Relaxed structures: Fm-3m ScN(100) on Fd-3m Gd2Ti2O7(100)

5 cells of ScN(100) on 1 of Gd2Ti2O7(100), with [031] along [011]; the film is strained by +0.6% and +0.6% in the plane and +0.0% along its normal. The learned potential PET-MAD placed the film on the substrate, for up to three pairs of terminations. DFT then relaxed up to 6 Å on each side of the interface, with the rest of the substrate held and the rest of the film rigid, and the same atoms of each slab alone.

The interface (16 Gd, 50 N, 56 O, 50 Sc and 16 Ti atoms), relaxed in r2SCAN+rVV10:
188
Lattice="7.1646 0 0 0 7.1646 0 0 0 57.6" pbc="T T F"
O 5.03 2.014 6.722
O 5.033 5.145 6.718
Ti 4.949 3.58 7.626
Gd 5.477 7.16 7.636
O 3.422 3.583 8.754
O 3.854 -0.001 8.968
O 5.863 2.287 9.038
O 5.864 4.877 9.035
O 7.136 7.164 9.465
Gd 3.678 1.801 10.132
Gd 3.675 5.367 10.134
Ti 6.974 1.732 10.313
Ti 6.972 5.425 10.316
O 0.037 3.582 11.09
O 1.577 1.48 11.253
O 1.576 5.686 11.254
O 5.633 1.466 11.499
O 3.62 3.581 11.497
O 5.631 5.698 11.499
O 3.606 7.163 12.011
Ti 1.885 0 12.601
Gd 1.781 3.582 12.623
Gd 5.349 3.583 12.742
Ti 5.394 0 12.844
O 0 0 13.491
O 2.122 1.461 13.958
O 5.043 1.461 13.958
O 0 3.582 13.958
O 2.122 5.704 13.958
O 5.043 5.704 13.958
O 3.582 3.582 14.426
Gd 0 1.791 15.225
Ti 3.582 1.791 15.225
Gd 0 5.373 15.225
Ti 3.582 5.373 15.225
O 3.582 0 16.024
O 0 0 16.491
O 2.122 2.122 16.491
O 5.043 2.122 16.491
O 2.122 5.043 16.491
O 5.043 5.043 16.491
O 0 3.582 16.959
Gd 1.791 0 17.758
Gd 5.373 0 17.758
Ti 1.791 3.582 17.758
Ti 5.373 3.582 17.758
O 3.582 3.582 18.557
O 3.582 0 19.025
O 1.461 2.122 19.025
O 5.704 2.122 19.025
O 1.461 5.043 19.025
O 5.704 5.043 19.025
O 0 0 19.492
Ti 0 1.791 20.291
Gd 3.582 1.791 20.291
Ti 0 5.373 20.291
Gd 3.582 5.373 20.291
O 0 3.582 21.09
O 1.461 1.461 21.558
O 5.704 1.461 21.558
O 3.582 3.582 21.558
O 1.461 5.704 21.558
O 5.704 5.704 21.558
O 3.582 0 22.025
Ti 1.782 0.003 22.705
Gd 1.775 3.636 22.814
Ti 5.441 0.059 22.861
Gd 5.392 3.593 22.869
O 0.017 0.004 23.502
O 2.059 1.489 23.985
O 0.029 3.667 24.071
O 5.174 1.515 24.207
O 2.016 5.727 24.185
O 5.153 5.726 24.275
O 3.615 3.623 24.382
Ti 3.424 1.785 25.139
Ti 3.507 5.478 25.246
Gd 0.182 1.874 25.444
Gd 7.148 5.525 25.404
O 3.603 0.086 26.008
O 2.264 2.307 26.38
O 0.404 0.088 26.682
O 0.104 3.717 26.77
O 3.056 4.796 26.813
Ti 1.7 3.786 27.782
Gd 2.131 0.195 28.051
O 1.362 5.316 28.676
O 2.143 2.362 28.789
N 1.961 0.247 30.686
Sc 2.672 2.435 30.809
Sc 1.196 5.286 30.781
Sc 6.905 1.023 30.913
N 4.808 1.69 30.889
N 0.429 3.15 30.943
Sc 5.519 3.866 30.917
N 3.407 4.568 30.917
N 6.214 6.023 30.918
Sc 4.132 6.69 30.96
Sc 1.933 0.272 33.068
N 6.965 0.985 33.056
Sc 4.782 1.721 33.085
N 2.647 2.411 33.078
Sc 0.516 3.151 33.061
N 5.51 3.856 33.086
Sc 3.348 4.564 33.067
N 1.222 5.307 33.086
Sc 6.263 6 33.084
N 4.07 6.731 33.072
N 1.934 0.278 35.3
Sc 6.95 0.998 35.311
N 4.805 1.706 35.312
Sc 2.644 2.425 35.308
N 0.5 3.14 35.328
Sc 5.517 3.86 35.307
N 3.367 4.576 35.324
Sc 1.223 5.29 35.308
N 6.229 6.011 35.318
Sc 4.086 6.72 35.312
Sc 1.934 0.276 37.544
N 6.95 0.993 37.544
Sc 4.8 1.709 37.544
N 2.651 2.425 37.544
Sc 0.501 3.142 37.544
N 5.517 3.858 37.544
Sc 3.367 4.575 37.544
N 1.218 5.291 37.544
Sc 6.233 6.008 37.544
N 4.084 6.724 37.544
N 1.934 0.276 39.795
Sc 6.95 0.993 39.795
N 4.8 1.709 39.795
Sc 2.651 2.425 39.795
N 0.501 3.142 39.795
Sc 5.517 3.858 39.795
N 3.367 4.575 39.795
Sc 1.218 5.291 39.795
N 6.233 6.008 39.795
Sc 4.084 6.724 39.795
Sc 1.934 0.276 42.046
N 6.95 0.993 42.046
Sc 4.8 1.709 42.046
N 2.651 2.425 42.046
Sc 0.501 3.142 42.046
N 5.517 3.858 42.046
Sc 3.367 4.575 42.046
N 1.218 5.291 42.046
Sc 6.233 6.008 42.046
N 4.084 6.724 42.046
N 1.934 0.276 44.298
Sc 6.95 0.993 44.298
N 4.8 1.709 44.298
Sc 2.651 2.425 44.298
N 0.501 3.142 44.298
Sc 5.517 3.858 44.298
N 3.367 4.575 44.298
Sc 1.218 5.291 44.298
N 6.233 6.008 44.298
Sc 4.084 6.724 44.298
Sc 1.934 0.276 46.549
N 6.95 0.993 46.549
Sc 4.8 1.709 46.549
N 2.651 2.425 46.549
Sc 0.501 3.142 46.549
N 5.517 3.858 46.549
Sc 3.367 4.575 46.549
N 1.218 5.291 46.549
Sc 6.233 6.008 46.549
N 4.084 6.724 46.549
N 1.933 0.275 48.779
Sc 6.953 0.992 48.763
N 4.799 1.708 48.779
Sc 2.654 2.425 48.763
N 0.5 3.141 48.779
Sc 5.52 3.858 48.763
N 3.366 4.574 48.779
Sc 1.221 5.291 48.763
N 6.232 6.007 48.779
Sc 4.087 6.724 48.763
Sc 1.935 0.274 50.928
Sc 4.8 1.707 50.928
Sc 0.502 3.139 50.928
Sc 3.368 4.572 50.928
Sc 6.233 6.005 50.928
N 6.95 0.991 50.957
N 2.651 2.424 50.957
N 5.517 3.857 50.957
N 1.218 5.29 50.957
N 4.084 6.723 50.957

The strained slab of Fm-3m ScN(100) alone (50 N and 50 Sc atoms), relaxed in r2SCAN+rVV10:
100
Lattice="7.1646 0 0 0 7.1646 0 0 0 33.6" pbc="T T F"
N 1.935 0.292 6.756
Sc 6.95 1.008 6.764
N 4.801 1.725 6.756
Sc 2.652 2.441 6.764
N 0.502 3.158 6.756
Sc 5.517 3.874 6.764
N 3.368 4.591 6.756
Sc 1.219 5.307 6.764
N 6.234 6.024 6.756
Sc 4.085 6.74 6.764
Sc 1.935 0.291 8.936
N 6.95 1.008 8.929
Sc 4.801 1.724 8.936
N 2.652 2.441 8.929
Sc 0.502 3.157 8.936
N 5.517 3.874 8.929
Sc 3.368 4.59 8.936
N 1.219 5.307 8.929
Sc 6.234 6.023 8.936
N 4.084 6.74 8.929
N 1.935 0.292 11.174
Sc 6.95 1.008 11.174
N 4.801 1.725 11.174
Sc 2.651 2.441 11.174
N 0.502 3.158 11.174
Sc 5.517 3.874 11.174
N 3.368 4.591 11.174
Sc 1.218 5.307 11.174
N 6.234 6.024 11.174
Sc 4.084 6.74 11.174
Sc 1.935 0.292 13.403
N 6.95 1.008 13.403
Sc 4.801 1.725 13.403
N 2.652 2.441 13.403
Sc 0.502 3.158 13.403
N 5.517 3.874 13.403
Sc 3.368 4.591 13.403
N 1.219 5.307 13.403
Sc 6.234 6.024 13.403
N 4.084 6.74 13.403
N 1.935 0.292 15.655
Sc 6.95 1.008 15.655
N 4.801 1.725 15.655
Sc 2.652 2.441 15.655
N 0.502 3.158 15.655
Sc 5.517 3.874 15.655
N 3.368 4.591 15.655
Sc 1.219 5.307 15.655
N 6.234 6.024 15.655
Sc 4.084 6.74 15.655
Sc 1.935 0.292 17.906
N 6.95 1.008 17.906
Sc 4.801 1.725 17.906
N 2.652 2.441 17.906
Sc 0.502 3.158 17.906
N 5.517 3.874 17.906
Sc 3.368 4.591 17.906
N 1.219 5.307 17.906
Sc 6.234 6.024 17.906
N 4.084 6.74 17.906
N 1.935 0.292 20.157
Sc 6.95 1.008 20.157
N 4.801 1.725 20.157
Sc 2.652 2.441 20.157
N 0.502 3.158 20.157
Sc 5.517 3.874 20.157
N 3.368 4.591 20.157
Sc 1.219 5.307 20.157
N 6.234 6.024 20.157
Sc 4.084 6.74 20.157
Sc 1.935 0.292 22.409
N 6.95 1.008 22.409
Sc 4.801 1.725 22.409
N 2.652 2.441 22.409
Sc 0.502 3.158 22.409
N 5.517 3.874 22.409
Sc 3.368 4.591 22.409
N 1.219 5.307 22.409
Sc 6.234 6.024 22.409
N 4.084 6.74 22.409
N 1.934 0.291 24.638
Sc 6.953 1.008 24.622
N 4.8 1.724 24.638
Sc 2.655 2.441 24.622
N 0.501 3.157 24.638
Sc 5.52 3.874 24.622
N 3.367 4.589 24.638
Sc 1.222 5.307 24.622
N 6.233 6.022 24.638
Sc 4.088 6.74 24.622
Sc 1.935 0.289 26.788
N 6.951 1.007 26.816
Sc 4.801 1.722 26.788
N 2.652 2.44 26.816
Sc 0.502 3.155 26.788
N 5.518 3.873 26.816
Sc 3.368 4.588 26.788
N 1.219 5.306 26.816
Sc 6.234 6.021 26.788
N 4.085 6.739 26.816

The interface (16 Gd, 50 N, 56 O, 50 Sc and 16 Ti atoms), relaxed in r2SCAN+rVV10:
188
Lattice="7.1646 0 0 0 7.1646 0 0 0 57.6" pbc="T T F"
O 5.513 2.291 6.865
Gd 5.752 0.437 8.117
Ti 5.379 3.554 8.119
O 6.356 5.143 8.602
O 3.74 3.996 8.72
O 3.885 0.129 9.019
O 1.278 2.473 9.144
O 5.597 2.273 9.393
O 0.008 0.127 9.749
Gd 3.258 2.054 9.982
Ti 0.162 1.99 10.425
Ti 7.054 5.514 10.375
Gd 3.554 5.621 10.379
O 0 3.735 11.276
O 1.519 5.792 11.347
O 5.591 5.749 11.409
O 3.566 3.656 11.534
O 1.574 1.573 11.604
O 5.838 1.506 11.759
O 3.573 7.155 12.152
Ti 5.386 0.123 12.847
Gd 5.361 3.546 12.805
Ti 1.835 0.036 12.869
Gd 1.836 3.604 12.869
O 0 0 13.634
O 2.122 1.461 14.101
O 5.043 1.461 14.101
O 0 3.582 14.101
O 2.122 5.704 14.101
O 5.043 5.704 14.101
O 3.582 3.582 14.569
Gd 0 1.791 15.368
Ti 3.582 1.791 15.368
Gd 0 5.373 15.368
Ti 3.582 5.373 15.368
O 3.582 0 16.167
O 0 0 16.634
O 2.122 2.122 16.634
O 5.043 2.122 16.634
O 2.122 5.043 16.634
O 5.043 5.043 16.634
O 0 3.582 17.102
Gd 1.791 0 17.901
Gd 5.373 0 17.901
Ti 1.791 3.582 17.901
Ti 5.373 3.582 17.901
O 3.582 3.582 18.7
O 3.582 0 19.168
O 1.461 2.122 19.168
O 5.704 2.122 19.168
O 1.461 5.043 19.168
O 5.704 5.043 19.168
O 0 0 19.635
Ti 0 1.791 20.434
Gd 3.582 1.791 20.434
Ti 0 5.373 20.434
Gd 3.582 5.373 20.434
O 0 3.582 21.233
O 1.461 1.461 21.701
O 5.704 1.461 21.701
O 3.582 3.582 21.701
O 1.461 5.704 21.701
O 5.704 5.704 21.701
O 3.582 0 22.168
Ti 5.381 7.137 22.93
Gd 5.417 3.589 22.956
Gd 1.779 3.654 23.019
Ti 1.774 7.064 22.954
O 7.146 7.152 23.689
O 2.257 5.714 24.069
O 5.117 5.639 24.215
O 7.153 3.566 24.318
O 5.083 1.409 24.412
O 2.01 1.467 24.357
O 3.604 3.478 24.577
Gd 7.126 1.574 25.43
Ti 3.465 1.693 25.407
Ti 3.715 5.231 25.438
Gd 6.843 5.236 25.835
O 3.571 7.113 26.067
O 2.006 4.876 26.412
O 4.848 4.852 26.744
O 0.35 7.132 26.882
O 0.053 3.224 27.103
O 2.756 2.108 27.181
Ti 1.695 3.596 27.66
Gd 2.246 6.873 27.852
O 1.773 4.947 28.844
N 2.557 0.021 30.625
N 1.128 2.815 30.836
Sc 6.119 3.582 30.84
Sc 1.843 4.988 30.821
Sc 0.37 0.722 30.873
N 5.426 1.42 30.866
Sc 3.293 2.139 30.855
N 4.026 4.271 30.895
N 6.813 5.737 30.905
Sc 4.748 6.422 30.866
N 0.422 0.705 33.023
Sc 5.417 1.428 33.041
N 3.27 2.121 33.019
Sc 1.124 2.857 33.028
N 6.15 3.565 33.036
Sc 3.987 4.293 33.037
Sc 6.87 5.712 33.038
N 4.682 6.445 33.027
Sc 2.557 7.148 33.05
N 1.845 5.017 33.064
Sc 0.407 0.707 35.278
N 5.426 1.419 35.277
Sc 3.272 2.14 35.278
N 1.129 2.852 35.277
Sc 6.138 3.572 35.274
N 3.994 4.283 35.285
Sc 1.842 5 35.277
N 6.849 5.724 35.286
Sc 4.713 6.436 35.277
N 2.557 7.158 35.261
N 0.409 0.705 37.509
Sc 5.424 1.422 37.509
N 3.274 2.138 37.509
Sc 1.125 2.855 37.509
N 6.14 3.571 37.509
Sc 3.991 4.288 37.509
N 1.842 5.004 37.509
Sc 6.857 5.72 37.509
N 4.707 6.437 37.509
Sc 2.558 7.153 37.509
Sc 0.409 0.705 39.76
N 5.424 1.422 39.76
Sc 3.274 2.138 39.76
N 1.125 2.855 39.76
Sc 6.14 3.571 39.76
N 3.991 4.288 39.76
Sc 1.842 5.004 39.76
N 6.857 5.72 39.76
Sc 4.707 6.437 39.76
N 2.558 7.153 39.76
N 0.409 0.705 42.011
Sc 5.424 1.422 42.011
N 3.274 2.138 42.011
Sc 1.125 2.855 42.011
N 6.14 3.571 42.011
Sc 3.991 4.288 42.011
N 1.842 5.004 42.011
Sc 6.857 5.72 42.011
N 4.707 6.437 42.011
Sc 2.558 7.153 42.011
Sc 0.409 0.705 44.263
N 5.424 1.422 44.263
Sc 3.274 2.138 44.263
N 1.125 2.855 44.263
Sc 6.14 3.571 44.263
N 3.991 4.288 44.263
Sc 1.842 5.004 44.263
N 6.857 5.72 44.263
Sc 4.707 6.437 44.263
N 2.558 7.153 44.263
N 0.409 0.705 46.514
Sc 5.424 1.422 46.514
N 3.274 2.138 46.514
Sc 1.125 2.855 46.514
N 6.14 3.571 46.514
Sc 3.991 4.288 46.514
N 1.842 5.004 46.514
Sc 6.857 5.72 46.514
N 4.707 6.437 46.514
Sc 2.558 7.153 46.514
Sc 0.412 0.705 48.728
N 5.423 1.421 48.744
Sc 3.278 2.138 48.728
N 1.124 2.853 48.744
Sc 6.143 3.571 48.728
N 3.99 4.286 48.744
Sc 1.845 5.004 48.728
N 6.856 5.719 48.744
Sc 4.711 6.437 48.728
N 2.557 7.152 48.744
N 0.409 0.704 50.922
Sc 5.424 1.419 50.893
N 3.275 2.137 50.922
Sc 1.125 2.852 50.893
N 6.141 3.57 50.922
Sc 3.991 4.285 50.893
N 1.842 5.003 50.922
Sc 6.857 5.718 50.893
N 4.708 6.436 50.922
Sc 2.558 7.151 50.893
